Relaxed surfaces of Pt5Al2 (Ibam)

Miller indices refer to the conventional cell with roughly a = 6.2 Å, b = 12.0 Å, c = 5.5 Å. A slab's termination, or an adsorbate's site, needn't be the most stable one. Unless it was free, the lattice is the bulk crystal's, which may come from another functional.

A (112) slab (12 Al and 30 Pt atoms), relaxed in RPBE with the first 14 atoms held:
42
Lattice="7.4557 0 0 -0.1168 11.7129 0 0 0 21.0081" pbc="T T F"
Al 5.778 10.15 9.618
Pt 2.677 4.184 9.885
Pt 7.239 5.348 9.929
Pt 3.453 11.205 9.929
Al 4.616 5.915 10.242
Pt 0.636 11.169 10.319
Pt 5.882 0.986 10.504
Pt 2.095 6.843 10.504
Pt 7.225 8.373 10.689
Al 3.361 1.915 10.766
Pt 0.738 2.481 11.08
Pt 5.3 3.645 11.123
Pt 4.407 8.337 11.08
Al 2.082 9.392 11.39
Pt 4.843 10.295 7.444
Al 3.543 3.562 7.54
Pt 1.024 4.457 7.638
Pt 5.716 4.825 7.671
Pt 0.11 9.375 7.845
Al 2.031 11.086 7.843
Pt 7.082 0.326 7.891
Pt 4.567 1.338 7.951
Pt 3.314 6.1 7.967
Al 0.756 6.982 8.218
Pt 5.525 7.603 8.432
Pt 2.795 8.743 8.527
Pt 1.893 1.787 8.573
Al 6.771 2.784 8.756
Al 1.206 5.045 12.252
Pt 6.084 6.042 12.435
Pt 5.066 10.799 12.481
Pt 2.452 0.226 12.576
Al 7.221 0.847 12.79
Pt 4.663 1.729 13.041
Pt 3.41 6.491 13.058
Pt 0.895 7.503 13.117
Al 5.829 8.456 13.165
Pt 0.294 10.168 13.163
Pt 2.261 3.004 13.337
Pt 6.953 3.372 13.37
Al 4.434 4.267 13.468
Pt 3.017 9.247 13.564

A (112) slab with H added as an adsorbate (12 Al, 1 H and 30 Pt atoms), relaxed in RPBE with the first 22 atoms held:
43
Lattice="7.4557 0 0 -0.1168 11.7129 0 0 0 21.0081" pbc="T T F"
Pt 4.843 10.295 6.194
Al 3.543 3.562 6.29
Pt 1.024 4.457 6.388
Pt 5.716 4.825 6.421
Pt 7.082 0.326 6.641
Pt 0.11 9.375 6.595
Al 2.031 11.086 6.593
Pt 4.567 1.338 6.701
Pt 3.314 6.1 6.717
Al 0.756 6.982 6.968
Pt 5.525 7.603 7.182
Pt 1.893 1.787 7.323
Pt 2.795 8.743 7.277
Al 6.771 2.784 7.506
Al 5.778 10.15 8.368
Pt 2.677 4.184 8.635
Pt 7.239 5.348 8.679
Pt 3.453 11.205 8.679
Al 4.616 5.915 8.992
Pt 0.636 11.169 9.069
Pt 5.882 0.986 9.254
Pt 2.095 6.843 9.254
Pt 7.14 8.216 9.422
Al 3.275 1.895 9.563
Pt 0.665 2.603 9.71
Pt 4.378 8.41 9.713
Pt 5.283 3.631 9.805
Al 1.985 9.312 9.86
Al 1.241 4.992 11.007
Pt 6.064 5.976 11.189
Pt 5.032 10.811 11.233
Pt 2.404 0.201 11.342
Al 7.248 0.846 11.459
Pt 4.596 1.753 11.741
Pt 3.416 6.542 11.762
Pt 0.857 7.446 11.836
Al 5.748 8.407 11.846
Pt 0.244 10.105 11.761
Pt 6.894 3.33 12.121
Pt 2.899 9.278 12.098
Pt 2.195 2.905 12.218
Al 4.324 4.267 12.15
H 0.784 3.314 13.219

A (112) slab with H added as an adsorbate (12 Al, 1 H and 30 Pt atoms), relaxed in RPBE with the first 22 atoms held:
43
Lattice="7.4557 0 0 -0.1168 11.7129 0 0 0 21.0081" pbc="T T F"
Pt 4.843 10.295 6.194
Al 3.543 3.562 6.29
Pt 1.024 4.457 6.388
Pt 5.716 4.825 6.421
Pt 7.082 0.326 6.641
Pt 0.11 9.375 6.595
Al 2.031 11.086 6.593
Pt 4.567 1.338 6.701
Pt 3.314 6.1 6.717
Al 0.756 6.982 6.968
Pt 5.525 7.603 7.182
Pt 1.893 1.787 7.323
Pt 2.795 8.743 7.277
Al 6.771 2.784 7.506
Al 5.778 10.15 8.368
Pt 2.677 4.184 8.635
Pt 7.239 5.348 8.679
Pt 3.453 11.205 8.679
Al 4.616 5.915 8.992
Pt 0.636 11.169 9.069
Pt 5.882 0.986 9.254
Pt 2.095 6.843 9.254
Pt 7.144 8.196 9.463
Al 3.262 1.898 9.628
Pt 0.656 2.595 9.672
Pt 4.387 8.382 9.709
Pt 5.253 3.616 9.79
Al 1.996 9.302 9.827
Al 1.22 5.031 11.025
Pt 6.029 5.963 11.188
Pt 5.057 10.768 11.212
Pt 2.466 0.155 11.385
Al 7.298 0.84 11.449
Pt 0.274 10.095 11.721
Pt 4.674 1.688 11.788
Pt 3.39 6.495 11.817
Al 5.753 8.387 11.854
Pt 2.215 2.886 12.019
Pt 6.938 3.32 12.05
Pt 0.821 7.419 11.98
Al 4.351 4.218 12.137
Pt 2.92 9.23 12.068
H 0.982 7.119 13.513

A (112) slab with H added as an adsorbate (12 Al, 1 H and 30 Pt atoms), relaxed in RPBE with the first 22 atoms held:
43
Lattice="7.4557 0 0 -0.1168 11.7129 0 0 0 21.0081" pbc="T T F"
Pt 4.843 10.295 6.194
Al 3.543 3.562 6.29
Pt 1.024 4.457 6.388
Pt 5.716 4.825 6.421
Pt 7.082 0.326 6.641
Pt 0.11 9.375 6.595
Al 2.031 11.086 6.593
Pt 4.567 1.338 6.701
Pt 3.314 6.1 6.717
Al 0.756 6.982 6.968
Pt 5.525 7.603 7.182
Pt 1.893 1.787 7.323
Pt 2.795 8.743 7.277
Al 6.771 2.784 7.506
Al 5.778 10.15 8.368
Pt 2.677 4.184 8.635
Pt 7.239 5.348 8.679
Pt 3.453 11.205 8.679
Al 4.616 5.915 8.992
Pt 0.636 11.169 9.069
Pt 5.882 0.986 9.254
Pt 2.095 6.843 9.254
Pt 7.136 8.207 9.442
Al 3.268 1.9 9.619
Pt 0.659 2.599 9.677
Pt 4.367 8.405 9.694
Pt 5.262 3.627 9.8
Al 1.98 9.306 9.917
Al 1.227 5.023 11.014
Pt 6.085 5.985 11.192
Pt 5.025 10.773 11.205
Pt 2.477 0.159 11.365
Al 7.301 0.865 11.449
Pt 0.237 10.139 11.746
Pt 4.679 1.696 11.784
Pt 3.418 6.461 11.75
Al 5.744 8.403 11.841
Pt 0.838 7.458 11.942
Pt 2.215 2.884 12.033
Pt 6.942 3.332 12.066
Al 4.366 4.214 12.14
Pt 2.978 9.231 12.167
H 1.866 8.248 13.138

A (112) slab with OH added as an adsorbate (12 Al, 1 H, 1 O and 30 Pt atoms), relaxed in RPBE with the first 22 atoms held:
44
Lattice="7.4557 0 0 -0.1168 11.7129 0 0 0 21.0081" pbc="T T F"
Pt 4.843 10.295 6.194
Al 3.543 3.562 6.29
Pt 1.024 4.457 6.388
Pt 5.716 4.825 6.421
Pt 7.082 0.326 6.641
Pt 0.11 9.375 6.595
Al 2.031 11.086 6.593
Pt 4.567 1.338 6.701
Pt 3.314 6.1 6.717
Al 0.756 6.982 6.968
Pt 5.525 7.603 7.182
Pt 1.893 1.787 7.323
Pt 2.795 8.743 7.277
Al 6.771 2.784 7.506
Al 5.778 10.15 8.368
Pt 2.677 4.184 8.635
Pt 7.239 5.348 8.679
Pt 3.453 11.205 8.679
Al 4.616 5.915 8.992
Pt 0.636 11.169 9.069
Pt 5.882 0.986 9.254
Pt 2.095 6.843 9.254
Pt 7.141 8.208 9.408
Al 3.253 1.898 9.624
Pt 0.649 2.602 9.681
Pt 5.243 3.621 9.798
Al 2.026 9.301 9.778
Pt 4.435 8.338 9.887
Al 1.127 5.03 11.009
Pt 5.952 6.03 11.194
Pt 5.013 10.765 11.196
Pt 2.407 0.187 11.39
Al 7.262 0.875 11.466
Pt 0.202 10.116 11.66
Pt 4.653 1.678 11.78
Pt 3.258 6.42 11.769
Pt 0.755 7.467 11.826
Pt 2.204 2.919 12.015
Pt 2.801 9.254 12.047
Pt 6.899 3.354 12.063
Al 4.362 4.217 12.153
Al 5.699 8.406 12.258
O 5.185 8.408 13.935
H 5.37 9.18 14.491

A (112) slab with OH added as an adsorbate (12 Al, 1 H, 1 O and 30 Pt atoms), relaxed in RPBE with the first 22 atoms held:
44
Lattice="7.4557 0 0 -0.1168 11.7129 0 0 0 21.0081" pbc="T T F"
Pt 4.843 10.295 6.194
Al 3.543 3.562 6.29
Pt 1.024 4.457 6.388
Pt 5.716 4.825 6.421
Pt 7.082 0.326 6.641
Pt 0.11 9.375 6.595
Al 2.031 11.086 6.593
Pt 4.567 1.338 6.701
Pt 3.314 6.1 6.717
Al 0.756 6.982 6.968
Pt 5.525 7.603 7.182
Pt 1.893 1.787 7.323
Pt 2.795 8.743 7.277
Al 6.771 2.784 7.506
Al 5.778 10.15 8.368
Pt 2.677 4.184 8.635
Pt 7.239 5.348 8.679
Pt 3.453 11.205 8.679
Al 4.616 5.915 8.992
Pt 0.636 11.169 9.069
Pt 5.882 0.986 9.254
Pt 2.095 6.843 9.254
Pt 7.175 8.247 9.419
Al 3.305 1.89 9.595
Pt 0.662 2.572 9.707
Pt 4.408 8.363 9.716
Pt 5.253 3.632 9.897
Al 2.043 9.328 9.861
Al 1.079 5.02 10.944
Pt 6.034 5.996 11.188
Pt 5.141 10.723 11.191
Pt 2.58 0.165 11.384
Al 7.389 0.784 11.424
Pt 3.322 6.184 11.749
Pt 4.831 1.628 11.77
Pt 2.552 3.149 11.801
Pt 0.87 7.421 11.846
Pt 0.397 10.087 11.759
Al 5.843 8.4 11.85
Pt 7.156 3.201 12.145
Pt 3.05 9.046 12.063
Al 4.716 4.203 12.561
O 5.758 3.976 14.018
H 6.198 4.759 14.387

A (112) slab (12 Al and 30 Pt atoms), relaxed in RPBE with the first 22 atoms held:
42
Lattice="7.4557 0 0 -0.1168 11.7129 0 0 0 21.0081" pbc="T T F"
Pt 4.843 10.295 6.194
Al 3.543 3.562 6.29
Pt 1.024 4.457 6.388
Pt 5.716 4.825 6.421
Pt 7.082 0.326 6.641
Pt 0.11 9.375 6.595
Al 2.031 11.086 6.593
Pt 4.567 1.338 6.701
Pt 3.314 6.1 6.717
Al 0.756 6.982 6.968
Pt 5.525 7.603 7.182
Pt 1.893 1.787 7.323
Pt 2.795 8.743 7.277
Al 6.771 2.784 7.506
Al 5.778 10.15 8.368
Pt 2.677 4.184 8.635
Pt 7.239 5.348 8.679
Pt 3.453 11.205 8.679
Al 4.616 5.915 8.992
Pt 0.636 11.169 9.069
Pt 5.882 0.986 9.254
Pt 2.095 6.843 9.254
Pt 7.14 8.211 9.432
Al 3.262 1.897 9.625
Pt 0.657 2.596 9.675
Pt 4.383 8.392 9.71
Pt 5.251 3.62 9.805
Al 1.993 9.31 9.846
Al 1.228 5.004 11.02
Pt 6.06 5.949 11.205
Pt 5.07 10.764 11.209
Pt 2.473 0.143 11.38
Al 7.305 0.84 11.45
Pt 4.679 1.68 11.782
Pt 3.403 6.469 11.753
Pt 0.853 7.435 11.849
Al 5.773 8.383 11.84
Pt 0.28 10.097 11.75
Pt 2.214 2.865 12.03
Pt 6.937 3.314 12.065
Pt 2.934 9.213 12.076
Al 4.351 4.201 12.153

A (130) slab (12 Al and 30 Pt atoms), relaxed in RPBE with the first 14 atoms held:
42
Lattice="5.5944 0 0 2.7972 11.3746 0 0 0 23.8621" pbc="T T F"
Pt 5.594 0.645 10.552
Al 2.797 0.026 10.707
Pt 4.196 9.248 10.858
Pt 6.993 9.248 10.858
Al 5.594 7.051 11.58
Pt 2.797 2.371 11.656
Pt 1.399 4.77 11.931
Pt 4.196 4.77 11.931
Pt 2.797 7.17 12.206
Al 5.594 2.489 12.282
Pt 1.399 0.293 13.004
Pt 4.196 0.293 13.004
Al 2.797 9.514 13.155
Pt 5.594 8.896 13.31
Pt 2.797 6.283 7.218
Pt 1.419 3.85 7.528
Pt 4.176 3.85 7.528
Al 5.594 5.975 7.466
Al 5.594 1.644 8.126
Pt 5.594 8.395 8.269
Pt 4.209 10.755 8.47
Pt 6.98 10.755 8.47
Pt 2.797 1.723 8.602
Al 2.797 8.498 8.623
Pt 4.177 6.389 9.636
Pt 7.012 6.389 9.636
Al 2.797 4.129 9.708
Pt 5.594 3.52 9.898
Pt 5.594 6.021 13.964
Pt 1.417 3.152 14.226
Pt 4.177 3.152 14.226
Al 2.797 5.412 14.154
Al 2.797 1.043 15.239
Pt 2.797 7.818 15.261
Pt 4.182 10.161 15.392
Pt 7.006 10.161 15.392
Pt 5.594 1.146 15.593
Al 5.594 7.897 15.736
Pt 1.419 5.69 16.334
Pt 4.176 5.69 16.334
Al 5.594 3.565 16.397
Pt 2.797 3.258 16.644

A (130) slab with H added as an adsorbate (12 Al, 1 H and 30 Pt atoms), relaxed in RPBE with the first 28 atoms held:
43
Lattice="5.5944 0 0 2.7972 11.3746 0 0 0 23.8621" pbc="T T F"
Pt 2.797 6.283 5.968
Al 5.594 5.975 6.216
Pt 1.419 3.85 6.278
Pt 4.176 3.85 6.278
Al 5.594 1.644 6.876
Pt 5.594 8.395 7.019
Pt 4.209 10.755 7.22
Pt 6.98 10.755 7.22
Pt 2.797 1.723 7.352
Al 2.797 8.498 7.373
Pt 4.177 6.389 8.386
Pt 7.012 6.389 8.386
Al 2.797 4.129 8.458
Pt 5.594 3.52 8.648
Pt 5.594 0.645 9.302
Al 2.797 0.026 9.457
Pt 4.196 9.248 9.608
Pt 6.993 9.248 9.608
Al 5.594 7.051 10.33
Pt 2.797 2.371 10.406
Pt 1.399 4.77 10.681
Pt 4.196 4.77 10.681
Al 5.594 2.489 11.032
Pt 2.797 7.17 10.956
Pt 1.399 0.293 11.754
Pt 4.196 0.293 11.754
Al 2.797 9.514 11.905
Pt 5.594 8.896 12.06
Pt 5.595 5.988 12.753
Al 2.801 5.392 12.928
Pt 1.422 3.156 12.965
Pt 4.186 3.156 12.976
Pt 2.81 7.804 13.915
Al 2.805 1.028 14.008
Pt 4.192 10.163 14.145
Pt 7.018 10.163 14.143
Pt 5.607 1.151 14.355
Al 5.603 7.909 14.472
Al 5.607 3.579 15.132
Pt 4.196 5.714 15.157
Pt 6.999 5.727 15.156
Pt 2.789 3.196 15.371
H 2.801 5.8 16.245

A (130) slab with H added as an adsorbate (12 Al, 1 H and 30 Pt atoms), relaxed in RPBE with the first 28 atoms held:
43
Lattice="5.5944 0 0 2.7972 11.3746 0 0 0 23.8621" pbc="T T F"
Pt 2.797 6.283 5.968
Al 5.594 5.975 6.216
Pt 1.419 3.85 6.278
Pt 4.176 3.85 6.278
Al 5.594 1.644 6.876
Pt 5.594 8.395 7.019
Pt 4.209 10.755 7.22
Pt 6.98 10.755 7.22
Pt 2.797 1.723 7.352
Al 2.797 8.498 7.373
Pt 4.177 6.389 8.386
Pt 7.012 6.389 8.386
Al 2.797 4.129 8.458
Pt 5.594 3.52 8.648
Pt 5.594 0.645 9.302
Al 2.797 0.026 9.457
Pt 4.196 9.248 9.608
Pt 6.993 9.248 9.608
Al 5.594 7.051 10.33
Pt 2.797 2.371 10.406
Pt 1.399 4.77 10.681
Pt 4.196 4.77 10.681
Al 5.594 2.489 11.032
Pt 2.797 7.17 10.956
Pt 1.399 0.293 11.754
Pt 4.196 0.293 11.754
Al 2.797 9.514 11.905
Pt 5.594 8.896 12.06
Pt 5.597 6.002 12.717
Al 2.797 5.373 12.899
Pt 1.413 3.127 12.979
Pt 4.176 3.123 12.978
Pt 2.782 7.763 13.931
Al 2.793 1.022 13.971
Pt 4.204 10.113 14.162
Pt 6.974 10.122 14.165
Pt 5.596 1.155 14.391
Al 5.588 7.864 14.483
Pt 1.415 5.664 15.089
Pt 4.17 5.668 15.084
Al 5.59 3.564 15.154
H 2.793 10.835 15.187
Pt 2.793 3.236 15.4

A (130) slab with H added as an adsorbate (12 Al, 1 H and 30 Pt atoms), relaxed in RPBE with the first 28 atoms held:
43
Lattice="5.5944 0 0 2.7972 11.3746 0 0 0 23.8621" pbc="T T F"
Pt 2.797 6.283 5.968
Al 5.594 5.975 6.216
Pt 1.419 3.85 6.278
Pt 4.176 3.85 6.278
Al 5.594 1.644 6.876
Pt 5.594 8.395 7.019
Pt 4.209 10.755 7.22
Pt 6.98 10.755 7.22
Pt 2.797 1.723 7.352
Al 2.797 8.498 7.373
Pt 4.177 6.389 8.386
Pt 7.012 6.389 8.386
Al 2.797 4.129 8.458
Pt 5.594 3.52 8.648
Pt 5.594 0.645 9.302
Al 2.797 0.026 9.457
Pt 4.196 9.248 9.608
Pt 6.993 9.248 9.608
Al 5.594 7.051 10.33
Pt 2.797 2.371 10.406
Pt 1.399 4.77 10.681
Pt 4.196 4.77 10.681
Al 5.594 2.489 11.032
Pt 2.797 7.17 10.956
Pt 1.399 0.293 11.754
Pt 4.196 0.293 11.754
Al 2.797 9.514 11.905
Pt 5.594 8.896 12.06
Pt 5.7 6.028 12.742
Al 2.796 5.39 12.892
Pt 4.1 3.102 12.952
Pt 1.32 3.21 13.059
Pt 2.354 7.807 13.919
Al 2.627 1.079 13.985
Pt 3.97 10.053 14.116
Pt 6.801 10.296 14.188
Pt 5.539 1.156 14.361
Al 5.415 7.952 14.476
Pt 4.089 5.883 15.006
Al 5.378 3.577 15.179
Pt 6.927 5.524 15.16
Pt 2.879 3.283 15.508
H 3.07 3.311 17.075

A (130) slab (12 Al and 30 Pt atoms), relaxed in RPBE with the first 28 atoms held:
42
Lattice="5.5944 0 0 2.7972 11.3746 0 0 0 23.8621" pbc="T T F"
Pt 2.797 6.283 5.968
Al 5.594 5.975 6.216
Pt 1.419 3.85 6.278
Pt 4.176 3.85 6.278
Al 5.594 1.644 6.876
Pt 5.594 8.395 7.019
Pt 4.209 10.755 7.22
Pt 6.98 10.755 7.22
Pt 2.797 1.723 7.352
Al 2.797 8.498 7.373
Pt 4.177 6.389 8.386
Pt 7.012 6.389 8.386
Al 2.797 4.129 8.458
Pt 5.594 3.52 8.648
Pt 5.594 0.645 9.302
Al 2.797 0.026 9.457
Pt 4.196 9.248 9.608
Pt 6.993 9.248 9.608
Al 5.594 7.051 10.33
Pt 2.797 2.371 10.406
Pt 1.399 4.77 10.681
Pt 4.196 4.77 10.681
Al 5.594 2.489 11.032
Pt 2.797 7.17 10.956
Pt 1.399 0.293 11.754
Pt 4.196 0.293 11.754
Al 2.797 9.514 11.905
Pt 5.594 8.896 12.06
Pt 5.492 6.056 12.721
Pt 1.493 3.108 12.931
Al 2.804 5.39 12.891
Pt 4.252 3.175 13.025
Pt 3.195 7.787 13.941
Al 2.952 1.035 13.996
Pt 7.197 10.049 14.12
Pt 4.36 10.256 14.184
Pt 5.666 1.14 14.352
Al 5.754 7.932 14.494
Pt 1.492 5.829 15.008
Al 5.769 3.562 15.139
Pt 4.236 5.502 15.144
Pt 2.69 3.216 15.414

A (130) slab with OH added as an adsorbate (12 Al, 1 H, 1 O and 30 Pt atoms), relaxed in RPBE with the first 28 atoms held:
44
Lattice="5.5944 0 0 2.7972 11.3746 0 0 0 23.8621" pbc="T T F"
Pt 2.797 6.283 5.968
Al 5.594 5.975 6.216
Pt 1.419 3.85 6.278
Pt 4.176 3.85 6.278
Al 5.594 1.644 6.876
Pt 5.594 8.395 7.019
Pt 4.209 10.755 7.22
Pt 6.98 10.755 7.22
Pt 2.797 1.723 7.352
Al 2.797 8.498 7.373
Pt 4.177 6.389 8.386
Pt 7.012 6.389 8.386
Al 2.797 4.129 8.458
Pt 5.594 3.52 8.648
Pt 5.594 0.645 9.302
Al 2.797 0.026 9.457
Pt 4.196 9.248 9.608
Pt 6.993 9.248 9.608
Al 5.594 7.051 10.33
Pt 2.797 2.371 10.406
Pt 1.399 4.77 10.681
Pt 4.196 4.77 10.681
Al 5.594 2.489 11.032
Pt 2.797 7.17 10.956
Pt 1.399 0.293 11.754
Pt 4.196 0.293 11.754
Al 2.797 9.514 11.905
Pt 5.594 8.896 12.06
Pt 5.738 6.047 12.7
Al 2.819 5.367 12.848
Pt 1.352 3.234 12.993
Pt 4.124 3.079 13.105
Al 2.73 0.973 13.896
Pt 2.396 7.738 13.938
Pt 4.068 9.953 14.132
Pt 6.929 10.254 14.161
Pt 5.712 1.092 14.342
Al 5.5 7.881 14.491
Pt 4.136 5.781 14.918
Pt 1.363 5.396 15.079
Al 5.264 3.424 15.425
Pt 2.142 2.726 15.58
O 4.096 3.031 16.788
H 4.291 2.238 17.316

A (130) slab with OH added as an adsorbate (12 Al, 1 H, 1 O and 30 Pt atoms), relaxed in RPBE with the first 28 atoms held:
44
Lattice="5.5944 0 0 2.7972 11.3746 0 0 0 23.8621" pbc="T T F"
Pt 2.797 6.283 5.968
Al 5.594 5.975 6.216
Pt 1.419 3.85 6.278
Pt 4.176 3.85 6.278
Al 5.594 1.644 6.876
Pt 5.594 8.395 7.019
Pt 4.209 10.755 7.22
Pt 6.98 10.755 7.22
Pt 2.797 1.723 7.352
Al 2.797 8.498 7.373
Pt 4.177 6.389 8.386
Pt 7.012 6.389 8.386
Al 2.797 4.129 8.458
Pt 5.594 3.52 8.648
Pt 5.594 0.645 9.302
Al 2.797 0.026 9.457
Pt 4.196 9.248 9.608
Pt 6.993 9.248 9.608
Al 5.594 7.051 10.33
Pt 2.797 2.371 10.406
Pt 1.399 4.77 10.681
Pt 4.196 4.77 10.681
Al 5.594 2.489 11.032
Pt 2.797 7.17 10.956
Pt 1.399 0.293 11.754
Pt 4.196 0.293 11.754
Al 2.797 9.514 11.905
Pt 5.594 8.896 12.06
Pt 5.683 6.029 12.699
Al 2.806 5.405 12.855
Pt 1.373 3.262 13.006
Pt 4.151 3.12 13.083
Al 2.72 1.022 13.926
Pt 2.405 7.777 13.947
Pt 4.063 9.964 14.129
Pt 6.9 10.274 14.166
Pt 5.71 1.092 14.26
Al 5.47 7.859 14.494
Pt 4.092 5.746 14.945
Pt 6.912 5.514 15.092
Al 5.45 3.423 15.392
Pt 2.469 3.005 15.48
O 4.387 3.004 16.824
H 4.528 2.132 17.23

A (130) slab with OH added as an adsorbate (12 Al, 1 H, 1 O and 30 Pt atoms), relaxed in RPBE with the first 28 atoms held:
44
Lattice="5.5944 0 0 2.7972 11.3746 0 0 0 23.8621" pbc="T T F"
Pt 2.797 6.283 5.968
Al 5.594 5.975 6.216
Pt 1.419 3.85 6.278
Pt 4.176 3.85 6.278
Al 5.594 1.644 6.876
Pt 5.594 8.395 7.019
Pt 4.209 10.755 7.22
Pt 6.98 10.755 7.22
Pt 2.797 1.723 7.352
Al 2.797 8.498 7.373
Pt 4.177 6.389 8.386
Pt 7.012 6.389 8.386
Al 2.797 4.129 8.458
Pt 5.594 3.52 8.648
Pt 5.594 0.645 9.302
Al 2.797 0.026 9.457
Pt 4.196 9.248 9.608
Pt 6.993 9.248 9.608
Al 5.594 7.051 10.33
Pt 2.797 2.371 10.406
Pt 1.399 4.77 10.681
Pt 4.196 4.77 10.681
Al 5.594 2.489 11.032
Pt 2.797 7.17 10.956
Pt 1.399 0.293 11.754
Pt 4.196 0.293 11.754
Al 2.797 9.514 11.905
Pt 5.594 8.896 12.06
Pt 5.675 6.102 12.715
Pt 4.113 3.135 12.942
Al 2.759 5.387 12.858
Pt 1.343 3.189 13.024
Pt 2.438 7.793 13.875
Al 2.702 1.076 13.958
Pt 4.144 10.182 14.093
Pt 6.962 10.282 14.098
Pt 5.536 1.197 14.4
Al 5.563 7.858 14.696
Pt 4.081 5.748 14.954
Pt 6.946 5.517 15.116
Al 5.421 3.562 15.186
Pt 2.872 3.196 15.425
O 4.919 8.912 16.027
H 4.128 8.573 16.482
